Relaxed surfaces of CsAlO2 (Fd-3m)

Miller indices refer to the conventional cell with roughly a = 8.1 Å. A slab's termination, or an adsorbate's site, needn't be the most stable one. Unless it was free, the lattice is the bulk crystal's, which may come from another functional.

A (111) slab (12 Al, 12 Cs and 24 O atoms), relaxed in r2SCAN+rVV10 with the first 18 atoms held:
48
Lattice="5.7269 0 0 0 9.9192 0 0 0 30.4079" pbc="T T F"
O 0 0 12.866
O 2.863 4.96 12.866
Cs 2.863 1.653 13.45
Cs 0 6.613 13.45
Al 0 0 14.619
Al 2.863 4.96 14.619
O 0 1.653 15.204
O 1.432 4.133 15.204
O 4.295 4.133 15.204
O 2.863 6.613 15.204
O 1.432 9.093 15.204
O 4.295 9.093 15.204
Al 0 3.306 15.788
Al 2.863 8.266 15.788
Cs 2.863 1.653 16.957
Cs 0 6.613 16.957
O 0 3.306 17.542
O 2.863 8.266 17.542
O 2.863 1.518 8.211
Cs 0 2.481 8.186
Cs 2.863 8.757 8.466
Al 2.863 1.69 9.927
Al 0 6.652 10.338
O 0 8.333 10.403
O 1.453 5.844 10.534
O 4.274 5.844 10.534
O 1.456 0.853 10.614
O 4.271 0.853 10.614
O 2.863 3.307 10.599
Al 0 0.062 11.108
Al 2.863 4.942 11.108
Cs 0 3.257 12.069
Cs 2.863 8.35 12.193
Cs 2.863 4.875 18.215
Cs 0 0.049 18.339
Al 0 3.245 19.3
Al 2.863 8.283 19.3
O 2.863 0 19.809
O 1.456 2.453 19.793
O 4.271 2.453 19.793
O 1.453 7.382 19.874
O 4.274 7.382 19.874
O 0 4.893 20.005
Al 0 6.574 20.07
Al 2.863 1.616 20.481
Cs 2.863 4.468 21.942
Cs 0 0.826 22.222
O 2.863 1.789 22.197

A (110) slab (8 Al, 8 Cs and 16 O atoms), relaxed in r2SCAN+rVV10 with the first 14 atoms held:
32
Lattice="5.7269 0 0 0 8.099 0 0 0 27.8338" pbc="T T F"
Cs 2.863 0 12.485
Cs 0 2.025 12.485
Al 2.863 4.05 12.485
O 1.432 5.062 12.485
O 4.295 5.062 12.485
Al 0 6.074 12.485
O 2.863 3.037 13.917
O 0 7.087 13.917
Al 0 0 15.349
O 1.432 1.012 15.349
O 4.295 1.012 15.349
Al 2.863 2.025 15.349
Cs 0 4.05 15.349
Cs 2.863 6.074 15.349
Cs 2.863 7.187 7.523
O 0 6.864 8.285
O 1.406 1.032 9.527
O 4.321 1.032 9.527
Cs 0 4.407 9.586
Al 0 8.005 9.568
Al 2.863 1.751 9.936
O 2.863 3.038 11.025
O 0 7.24 11.162
O 2.863 3.19 16.672
O 0 7.087 16.809
Al 0 5.801 17.898
Cs 2.863 0.358 18.248
Al 2.863 3.955 18.265
O 1.458 5.082 18.307
O 4.269 5.082 18.307
O 2.863 2.815 19.549
Cs 0 3.137 20.31

A (100) slab (6 Al, 6 Cs and 12 O atoms), relaxed in r2SCAN+rVV10:
24
Lattice="5.7269 0 0 0 5.7269 0 0 0 28.5285" pbc="T T F"
O 2.863 1.779 8.587
Cs 0 2.7 8.603
Al 2.863 0.386 9.497
O 1.443 5.487 10.219
O 4.283 5.487 10.219
Al 0 5.637 11.227
Cs 2.863 3.024 11.263
O 0 1.426 12.117
O 0 4.32 12.381
Al 0 2.793 13.241
Cs 2.863 0.053 13.299
O 1.432 2.697 14.264
O 4.295 2.697 14.264
Cs 0 0.053 15.23
Al 2.863 2.793 15.288
O 2.863 4.32 16.147
O 2.863 1.426 16.412
Cs 0 3.024 17.266
Al 2.863 5.637 17.301
O 1.42 5.487 18.31
O 4.307 5.487 18.31
Al 0 0.386 19.031
O 0 1.779 19.942
Cs 2.863 2.7 19.926

A (111) slab (6 Al, 6 Cs and 12 O atoms), relaxed in r2SCAN+rVV10 with the first 8 atoms held:
24
Lattice="5.7269 0 0 -2.8634 4.9596 0 0 0 29.2389" pbc="T T F"
Al 0 0 12.866
O 0 1.653 13.45
O -1.432 4.133 13.45
O 1.432 4.133 13.45
Al 0 3.306 14.035
Cs 2.863 1.653 15.204
O 0 3.306 15.788
Cs 0 0 16.373
Al 2.863 1.653 8.562
O 1.431 0.826 8.809
O 4.296 0.826 8.809
O 2.863 3.307 8.809
Al 0 0 9.351
Cs 0 3.306 10.205
O 0 0 11.104
Cs 2.863 1.653 11.813
Al 0 3.306 17.546
O -1.431 2.48 18.146
O 1.431 2.48 18.146
O 0 4.959 18.146
Al 2.863 1.653 18.799
Cs 0 0 19.774
O 2.863 1.653 20.541
Cs 0 3.306 21.009

A (331) slab (24 Al, 24 Cs and 48 O atoms), relaxed in r2SCAN+rVV10 with the first 34 atoms held:
96
Lattice="11.4538 0 0 2.8634 12.4814 0 0 0 27.5283" pbc="T T F"
O 2.863 4.598 11.906
O 8.59 4.598 11.906
Cs 2.863 9.854 12.138
Cs 8.59 9.854 12.138
Al 5.727 7.883 12.603
Al 11.454 7.883 12.603
O 5.727 0.657 12.835
O 11.454 0.657 12.835
O 4.295 6.898 12.835
O 7.159 6.898 12.835
O 10.022 6.898 12.835
O 12.885 6.898 12.835
Al 2.863 5.912 13.067
Al 8.59 5.912 13.067
Cs 5.727 3.942 13.532
Cs 11.454 3.942 13.532
O 5.727 9.197 13.764
O 11.454 9.197 13.764
Cs 2.863 1.971 13.996
Cs 8.59 1.971 13.996
Al 0 0 14.461
Al 5.727 0 14.461
O 2.863 5.255 14.693
O 8.59 5.255 14.693
O 4.295 11.496 14.693
O 7.159 11.496 14.693
O 10.022 11.496 14.693
O 12.885 11.496 14.693
Al 5.727 10.511 14.925
Al 11.454 10.511 14.925
Cs 2.863 8.54 15.39
Cs 8.59 8.54 15.39
O 5.727 1.314 15.622
O 11.454 1.314 15.622
Cs 2.748 1.221 8.34
Cs 8.704 1.263 8.323
Cs 5.712 4.472 8.627
O 5.714 7.471 8.645
O 9.976 10.148 8.948
O 7.068 10.157 9.039
O 12.838 10.257 8.964
O 2.829 3.899 9.096
O 8.615 3.885 9.103
O 4.289 10.103 9.076
Al 2.9 10.993 9.219
Al 8.503 10.973 9.201
Al 5.706 9.024 9.364
Al 11.427 9.553 9.563
Cs 3.143 6.843 9.706
Cs 8.285 6.845 9.704
Cs 11.452 4.727 9.763
O 11.435 0.018 9.981
O 8.629 12.451 10.002
Al 2.887 3.313 10.728
Al 8.565 3.309 10.739
O 11.459 8.598 10.937
O 4.259 2.22 10.966
O 7.207 2.205 11
O 1.458 2.266 11.002
O 9.988 2.251 11.017
O 5.731 8.823 11.119
Al 5.723 1.333 11.204
Al 11.459 1.35 11.22
Cs 5.73 11.867 11.624
Cs 11.447 12.027 11.737
Cs 5.734 6.367 15.792
Cs 11.45 6.527 15.904
Al 2.858 4.563 16.308
Al 8.594 4.579 16.324
O 11.45 9.571 16.409
O 1.405 3.646 16.526
O 4.329 3.661 16.511
O 7.11 3.707 16.528
O 10.058 3.693 16.562
O 5.722 9.795 16.591
Al 5.752 2.603 16.789
Al 11.43 2.599 16.8
O 2.882 5.894 17.547
O 8.552 5.942 17.527
Cs 2.865 1.185 17.765
Cs 8.896 11.549 17.824
Cs 14.038 11.551 17.822
Al 5.753 8.84 17.966
Al 11.474 9.37 18.164
Al 2.826 7.4 18.309
Al 8.678 7.421 18.327
O 5.702 2.028 18.425
O 11.488 2.013 18.432
O 10.112 8.236 18.489
O 12.891 8.291 18.452
O 4.343 8.137 18.565
O 7.205 8.245 18.581
Cs 8.605 1.441 18.901
O 11.467 10.923 18.883
Cs 5.614 4.649 19.205
Cs 11.569 4.691 19.188

A (211) slab (14 Al, 14 Cs and 28 O atoms), relaxed in r2SCAN+rVV10:
56
Lattice="5.7269 0 0 0 14.0279 0 0 0 27.9525" pbc="T T F"
Cs 2.06 3.323 7.124
O 1.338 1.021 8.418
Cs 5.553 6.308 8.899
O 2.698 5.142 9.022
O 5.658 12.408 8.967
Al 0.297 0.042 9.267
Al 5.648 10.745 9.331
O 1.349 9.967 9.729
O 4.205 10.038 9.814
Cs 2.809 2.555 10.63
Al 2.742 5.841 10.626
Al 2.765 9.342 10.584
Cs 2.918 12.831 10.648
O 2.807 7.617 10.671
O 5.447 0.438 10.821
O 4.178 5.281 11.51
O 1.321 5.353 11.557
Cs 5.619 8.04 12.138
O 2.691 10.045 12.203
Al 5.617 4.674 12.318
Al 5.645 1.184 12.431
O 5.674 2.917 12.354
Cs 5.715 11.61 12.444
O 1.388 0.55 13.157
O 4.281 0.621 13.372
Cs 2.757 7.001 13.934
Al 2.798 10.518 13.902
Cs 2.757 3.52 14.019
O 5.577 5.26 13.976
O 2.828 12.274 13.976
Al 2.798 0.003 14.05
O 4.281 9.9 14.58
O 1.388 9.971 14.795
Al 5.645 9.337 15.521
Cs 5.715 12.939 15.508
Al 5.617 5.847 15.635
O 5.674 7.604 15.598
O 2.691 0.476 15.75
Cs 5.619 2.481 15.815
O 1.321 5.168 16.395
O 4.178 5.24 16.443
O 5.447 10.083 17.132
O 2.807 2.904 17.282
Al 2.742 4.68 17.326
Cs 2.809 7.966 17.322
Cs 2.918 11.718 17.304
Al 2.765 1.179 17.369
O 4.205 0.483 18.138
O 1.349 0.554 18.224
Al 5.648 13.804 18.621
Al 0.297 10.479 18.685
O 2.698 5.379 18.931
O 5.658 12.141 18.985
Cs 5.553 4.213 19.054
O 1.338 9.5 19.535
Cs 2.06 7.198 20.829

A (221) slab (16 Al, 16 Cs and 32 O atoms), relaxed in r2SCAN+rVV10 with the first 22 atoms held:
64
Lattice="5.7269 0 0 0 17.1806 0 0 0 27.1787" pbc="T T F"
O 2.863 4.295 11.902
O 2.863 12.885 11.902
Cs 2.863 7.636 12.24
Al 0 16.226 12.24
O 1.432 15.272 12.577
O 4.295 15.272 12.577
Cs 0 5.727 12.914
Al 2.863 14.317 12.914
O 0 0.477 13.252
O 0 9.068 13.252
Al 2.863 3.818 13.589
Cs 0 12.408 13.589
O 1.432 2.863 13.927
O 4.295 2.863 13.927
Al 0 1.909 14.264
Cs 2.863 10.499 14.264
O 2.863 5.25 14.602
O 2.863 13.84 14.602
Cs 2.863 0 14.939
Al 0 8.59 14.939
O 1.432 7.636 15.277
O 4.295 7.636 15.277
O 1.449 0.824 8.317
O 4.278 0.824 8.317
Al 2.863 1.727 8.509
Cs 2.863 9.081 8.802
Al 0 0.303 9.001
O 2.863 11.949 9.209
O 2.863 3.187 9.314
Cs 0 12.439 9.466
Cs 2.863 14.828 9.678
O 1.441 5.663 9.827
O 4.286 5.663 9.827
Al 0 6.523 9.911
Al 2.863 4.72 10.211
O 0 8.118 10.447
O 0 16.717 10.489
Al 2.863 11.466 10.89
Cs 0 2.935 11
O 1.45 10.44 11.189
O 4.277 10.44 11.189
Al 0 9.55 11.58
Cs 2.863 0.876 11.773
Al 2.863 6.667 15.732
O 0 10.108 15.764
Cs 0 15.212 15.835
O 0 1.223 15.858
Al 2.863 13.326 16.298
Cs 0 4.483 16.393
O 1.406 12.428 16.57
O 4.321 12.428 16.57
Al 0 11.403 16.924
O 2.863 6.233 17.409
O 2.863 14.749 17.379
Al 0 1.046 17.631
Al 2.863 16.356 17.944
O 1.387 17.139 17.964
O 4.34 17.139 17.964
Cs 0 7.615 18.139
Cs 2.863 10.039 18.124
O 0 2.571 18.402
O 0 10.87 18.568
Cs 2.863 3.34 18.705
Cs 0 13.627 19.202
